Relaxed surfaces of MgS2Tm4C2Br2 (P-3m1)

Miller indices refer to the conventional cell with roughly a = 3.7 Å, c = 18.7 Å. A slab's termination, or an adsorbate's site, needn't be the most stable one. Unless it was free, the lattice is the bulk crystal's, which may come from another functional.

A (0001) slab (2 Br, 2 C, 1 Mg, 2 S and 4 Tm atoms), relaxed in r2SCAN+rVV10:
11
Lattice="3.6529 0 0 -1.8264 3.1635 0 0 0 30.8963" pbc="T T F"
Br 0 2.109 7.65
Tm 1.826 1.054 9.553
C 0 0 10.847
Tm 0 2.109 12.145
S 1.826 1.054 13.966
Mg 0 0 15.448
S 0 2.109 16.931
Tm 1.826 1.054 18.751
C 0 0 20.049
Tm 0 2.109 21.343
Br 1.826 1.054 23.246

A (0001) slab (4 Br, 4 C, 2 Mg, 4 S and 8 Tm atoms), relaxed in r2SCAN+rVV10 with the first 12 atoms held:
22
Lattice="3.6529 0 0 -1.8264 3.1635 0 0 0 49.7354" pbc="T T F"
Mg 0 0 15.448
S 0 2.109 16.931
Tm 1.826 1.054 18.751
C 0 0 20.049
Tm 0 2.109 21.343
Br 1.826 1.054 23.246
Br 0 2.109 26.489
Tm 1.826 1.054 28.393
C 0 0 29.686
Tm 0 2.109 30.984
S 1.826 1.054 32.805
Mg 0 0 34.287
Br 0 2.109 7.65
Tm 1.826 1.054 9.553
C 0 0 10.847
Tm 0 2.109 12.145
S 1.826 1.054 13.966
S 0 2.109 35.77
Tm 1.826 1.054 37.59
C 0 0 38.889
Tm 0 2.109 40.182
Br 1.826 1.054 42.085
